Relaxed point defects in BiLi2LaTe (R-3m)

Each is one defect in a periodic cell, named by the atoms that it adds and removes. Nearby atoms may have rearranged, and its site needn't be the most stable one. Unless it was free, the lattice is the bulk crystal's, which may come from another functional.

One Te vacancy (Bi14La14Li28Te13), relaxed in r2SCAN+D4:
69
Lattice="12.0105 -4.1605 0 -21.6188 -4.1605 0 -14.4126 2.7737 -15.0016" pbc="T T T"
Li -28.861 -2.89 -14.238
Li -23.914 -2.785 -14.243
Li -9.54 -2.793 -14.212
Li -19.171 -2.685 -14.217
Li -14.533 -2.735 -14.246
Li -16.823 1.386 -14.213
Li -12.078 1.417 -14.241
Li -31.238 -1.377 -13.164
Li -26.427 -1.402 -13.178
Li -12.027 -1.41 -13.149
Bi -26.433 -4.151 -12.914
Bi -21.598 -4.15 -12.902
Bi -16.818 -4.17 -12.908
Bi -24.018 -0.032 -12.896
Bi -19.187 0.033 -12.876
Bi -14.402 -0.01 -12.909
Bi -9.661 0.013 -12.886
Li -21.591 -1.378 -12.666
Li -2.392 -1.381 -12.714
Li -16.804 -1.376 -12.593
Li -7.216 -1.37 -12.591
La -24.088 -2.858 -10.705
La -14.327 -2.842 -10.67
La -28.854 -2.677 -10.666
La -4.671 -2.695 -10.67
La -12.053 1.408 -10.71
La -19.225 -2.833 -10.643
La -9.683 -2.73 -10.62
Te -16.763 -1.367 -9.377
Te -7.169 -1.357 -9.364
Te -21.679 -1.42 -9.337
Te -19.289 -5.57 -9.178
Te -14.398 -5.595 -9.183
Te -12.054 -1.318 -9.175
Te -21.658 -4.163 -5.901
Te -7.153 -4.187 -5.863
Te -2.422 -4.066 -5.918
Te -4.744 -0.09 -5.921
Te -12.011 -4.192 -5.639
Te -16.819 -4.15 -5.636
Te -9.61 0.008 -5.633
La -19.323 -2.762 -4.369
La -9.511 -2.834 -4.369
La 4.947 -2.847 -4.392
La -0.073 -2.713 -4.354
La -14.402 -2.616 -4.394
La -12.029 -7.039 -4.344
La -4.804 -2.793 -4.327
Li -16.812 -4.167 -2.48
Li 2.405 -4.152 -2.455
Li -12.027 -4.161 -2.448
Bi -14.422 -5.583 -2.12
Bi -9.603 -5.556 -2.118
Bi -4.785 -5.533 -2.118
Bi -0.018 -5.542 -2.124
Bi -7.192 -1.397 -2.111
Bi -2.405 -1.389 -2.102
Bi 2.381 -1.371 -2.124
Li -21.621 -4.159 -1.768
Li -7.208 -4.176 -1.831
Li -2.39 -4.164 -1.756
Li 7.205 -4.163 -1.734
Li -7.065 -6.992 -0.78
Li -12.003 -6.812 -0.773
Li -14.436 -2.894 -0.803
Li -4.796 -2.777 -0.752
Li 0.102 -2.829 -0.783
Li -9.695 -2.723 -0.79
Li 4.691 -2.722 -0.798
